Relaxed structures from a DFT study of gaseous CF3OH; name: trifluoromethanol

They can include metastable forms and fragments. An ion may have rearranged or come apart. Learned potentials proposed many of the starting structures.

The neutral form of the molecule with SMILES FC(F)(F)O (1 C, 3 F, 1 H and 1 O atoms, singlet), relaxed in ωB97X-D3(BJ):
6
pbc="F F F"
F -0.224 -1.348 -0.763
C -0.197 -0.172 -0.151
F -1.138 -0.167 0.812
F -0.548 0.78 -1.034
O 1.04 0.025 0.346
H 1.067 0.882 0.79

The cation of the molecule with SMILES FC(F)(F)O (1 C, 3 F, 1 H and 1 O atoms, charge +1, doublet), relaxed in ωB97X-D3(BJ):
6
pbc="F F F"
F -0.175 -1.267 -0.935
C -0.367 -0.209 -0.259
F -1.129 -0.334 0.765
F -0.542 0.86 -0.946
O 1.093 0.034 0.453
H 1.12 0.915 0.922

The anion of the molecule with SMILES FC(F)(F)O (1 C, 3 F, 1 H and 1 O atoms, charge -1, doublet), relaxed in ωB97X-D3(BJ):
6
pbc="F F F"
F 1.233 0.479 -1.108
C 0.212 -0.441 -0.759
F 0.693 -1.663 -1.274
F -1.23 1.409 1.598
O -0.133 -0.467 0.441
H -0.776 0.683 1.102

The neutral form of the molecule with SMILES O[C](F)F (1 C, 2 F, 1 H and 1 O atoms, doublet), relaxed in ωB97X-D3(BJ):
5
pbc="F F F"
O 0.889 -0.24 -0.307
C -0.353 -0.199 0.205
F -1.188 -0.886 -0.558
F -0.822 1.047 0.402
H 1.474 0.278 0.258

The anion of the molecule with SMILES O[C](F)F (1 C, 2 F, 1 H and 1 O atoms, charge -1, singlet), relaxed in ωB97X-D3(BJ):
5
pbc="F F F"
O 1.024 0.075 -0.281
C 0.048 -0.501 0.539
F -0.957 -0.943 -0.431
F -0.674 0.671 1.041
H 0.559 0.698 -0.869
